Relaxed structures from a DFT study of one He atom on free-standing monolayer 1H-WS2 with two S vacancies, one in each face and as close as they can be

They can include metastable forms, forms that only their symmetry keeps from distorting, and reference structures, such as a clean host or a free molecule. Many lattices were held, and may come from another functional. Learned potentials proposed many of the starting structures, and made any amorphous part.

A sheet (1 He, 52 S and 27 W atoms), relaxed in r2SCAN+rVV10:
80
Lattice="14.2861 8.2481 0 -14.2861 8.2481 0 0 0 17" pbc="T T F"
S -1.543 2.639 4.456
S 1.543 2.64 4.456
S -4.75 2.742 4.453
S 4.75 2.742 4.452
S -9.554 5.516 4.456
S -6.355 5.501 4.454
S -3.164 5.47 4.452
S 0 5.464 4.455
S 3.164 5.47 4.452
S 6.355 5.501 4.454
S 9.554 5.516 4.456
S -4.762 8.248 4.456
S -1.587 8.242 4.454
S 1.586 8.242 4.454
S 4.762 8.248 4.456
S -11.229 8.265 4.456
S -7.967 8.253 4.452
S 7.967 8.254 4.452
S 11.229 8.265 4.456
S -6.345 11.001 4.454
S -3.155 11.021 4.452
S 0 11.012 4.453
S 3.155 11.021 4.452
S 6.345 11.001 4.454
S -1.514 13.84 4.456
S 1.514 13.84 4.456
W -1.415 0.817 6.009
W 1.416 0.818 6.009
W -3.153 3.626 6.009
W 0 3.606 6.009
W 3.154 3.627 6.009
W -6.347 3.664 6.01
W 6.347 3.664 6.009
W -11.164 6.445 6.01
W -7.954 6.422 6.01
W -4.756 6.405 6.01
W -1.584 6.397 6.009
W 1.584 6.397 6.009
W 4.756 6.405 6.009
W 7.954 6.422 6.01
W 11.163 6.445 6.01
W -9.569 9.166 6.009
W -6.362 9.164 6.009
W -3.169 9.175 6.009
W 0 9.168 6.009
W 3.169 9.175 6.009
W 6.361 9.164 6.01
W 9.569 9.166 6.01
W -4.748 11.926 6.009
W 4.748 11.926 6.01
W -1.564 11.952 6.009
W 1.564 11.952 6.009
W 0 14.861 6.009
S -1.543 2.639 7.562
S 1.544 2.64 7.562
S -4.75 2.742 7.567
S 4.75 2.742 7.566
S -9.555 5.516 7.564
S -6.355 5.501 7.565
S -3.164 5.47 7.567
S 0 5.464 7.564
S 3.164 5.47 7.567
S 6.355 5.501 7.565
S 9.554 5.516 7.564
S -4.762 8.248 7.563
S -1.586 8.242 7.565
S 1.586 8.242 7.565
S 4.762 8.248 7.563
S -11.229 8.265 7.562
S -7.967 8.253 7.567
S 7.967 8.253 7.567
S 11.229 8.265 7.563
S -6.345 11.001 7.565
S -3.155 11.021 7.567
S 0 11.012 7.566
S 3.155 11.021 7.567
S 6.345 11.001 7.565
S -1.514 13.84 7.563
S 1.514 13.84 7.563
He 0.162 0.182 12.548

A sheet (1 He, 52 S and 27 W atoms), relaxed in r2SCAN+rVV10:
80
Lattice="14.2861 8.2481 0 -14.2861 8.2481 0 0 0 17" pbc="T T F"
S -1.542 2.639 5.774
S 1.543 2.639 5.774
S -4.75 2.742 5.771
S 4.75 2.742 5.771
S -9.554 5.516 5.774
S -6.355 5.501 5.772
S -3.164 5.47 5.77
S 0 5.463 5.773
S 3.164 5.47 5.77
S 6.355 5.501 5.772
S 9.555 5.516 5.773
S -4.762 8.248 5.774
S -1.586 8.242 5.772
S 1.587 8.242 5.772
S 4.762 8.248 5.775
S -11.228 8.264 5.774
S -7.967 8.253 5.77
S 7.967 8.253 5.77
S 11.229 8.264 5.774
S -6.344 11.001 5.772
S -3.155 11.021 5.77
S 0 11.012 5.771
S 3.155 11.021 5.77
S 6.345 11.001 5.772
S -1.515 13.841 5.774
S 1.515 13.841 5.774
W -1.416 0.817 7.327
W 1.417 0.817 7.327
W -3.153 3.626 7.328
W 0 3.607 7.328
W 3.154 3.626 7.328
W -6.346 3.664 7.328
W 6.347 3.664 7.328
W -11.162 6.445 7.328
W -7.954 6.422 7.328
W -4.755 6.404 7.328
W -1.584 6.396 7.328
W 1.584 6.396 7.328
W 4.756 6.405 7.328
W 7.955 6.422 7.328
W 11.163 6.445 7.328
W -9.568 9.166 7.328
W -6.362 9.164 7.328
W -3.169 9.175 7.328
W 0 9.168 7.328
W 3.169 9.175 7.328
W 6.362 9.164 7.328
W 9.569 9.166 7.328
W -4.747 11.926 7.328
W 4.747 11.926 7.328
W -1.564 11.952 7.328
W 1.564 11.952 7.328
W 0 14.861 7.327
S -1.542 2.639 8.881
S 1.543 2.639 8.881
S -4.75 2.742 8.885
S 4.75 2.742 8.885
S -9.554 5.516 8.882
S -6.355 5.501 8.884
S -3.164 5.47 8.885
S 0 5.463 8.882
S 3.164 5.47 8.886
S 6.355 5.501 8.884
S 9.555 5.516 8.882
S -4.762 8.248 8.881
S -1.587 8.242 8.884
S 1.587 8.242 8.884
S 4.762 8.248 8.881
S -11.229 8.264 8.881
S -7.967 8.253 8.885
S 7.967 8.253 8.885
S 11.23 8.264 8.881
S -6.344 11.001 8.884
S -3.155 11.021 8.885
S 0 11.011 8.885
S 3.155 11.021 8.886
S 6.345 11.001 8.884
S -1.514 13.841 8.881
S 1.514 13.841 8.881
He 0.029 0.07 11.23

A sheet (1 He, 52 S and 27 W atoms), relaxed in r2SCAN+rVV10:
80
Lattice="14.2861 8.2481 0 -14.2861 8.2481 0 0 0 17" pbc="T T F"
He 0 0.035 5.766
S -1.542 2.639 8.123
S 1.542 2.639 8.123
S -4.75 2.743 8.119
S 4.75 2.743 8.119
S -9.555 5.517 8.122
S -6.355 5.501 8.12
S -3.164 5.47 8.118
S 0 5.463 8.122
S 3.164 5.47 8.119
S 6.355 5.501 8.12
S 9.554 5.517 8.122
S -4.762 8.248 8.122
S -1.586 8.242 8.12
S 1.587 8.242 8.12
S 4.762 8.248 8.123
S -11.229 8.265 8.123
S -7.967 8.254 8.118
S 7.967 8.254 8.118
S 11.229 8.265 8.123
S -6.345 11.001 8.12
S -3.155 11.021 8.118
S 0 11.012 8.119
S 3.155 11.021 8.118
S 6.344 11.001 8.12
S -1.514 13.841 8.122
S 1.514 13.842 8.123
W -1.416 0.816 9.677
W 1.417 0.817 9.677
W -3.153 3.626 9.676
W 0 3.607 9.677
W 3.153 3.626 9.676
W -6.347 3.664 9.676
W 6.347 3.664 9.676
W -11.163 6.445 9.676
W -7.955 6.422 9.676
W -4.755 6.405 9.676
W -1.584 6.396 9.676
W 1.584 6.396 9.676
W 4.755 6.405 9.676
W 7.954 6.422 9.676
W 11.162 6.445 9.676
W -9.569 9.166 9.676
W -6.362 9.164 9.676
W -3.169 9.176 9.676
W 0 9.168 9.676
W 3.169 9.176 9.676
W 6.362 9.165 9.676
W 9.569 9.166 9.676
W -4.747 11.926 9.676
W 4.747 11.926 9.676
W -1.564 11.952 9.676
W 1.564 11.953 9.676
W -0.001 14.862 9.677
S -1.543 2.639 11.23
S 1.543 2.639 11.23
S -4.75 2.743 11.233
S 4.75 2.742 11.233
S -9.554 5.516 11.23
S -6.355 5.501 11.232
S -3.164 5.47 11.234
S 0 5.464 11.231
S 3.164 5.47 11.234
S 6.355 5.501 11.232
S 9.554 5.516 11.23
S -4.762 8.248 11.229
S -1.587 8.242 11.232
S 1.587 8.242 11.232
S 4.762 8.248 11.229
S -11.228 8.265 11.23
S -7.967 8.254 11.234
S 7.967 8.254 11.234
S 11.228 8.264 11.23
S -6.344 11.001 11.232
S -3.155 11.021 11.233
S 0 11.012 11.233
S 3.155 11.021 11.234
S 6.345 11.001 11.232
S -1.515 13.841 11.23
S 1.514 13.841 11.23
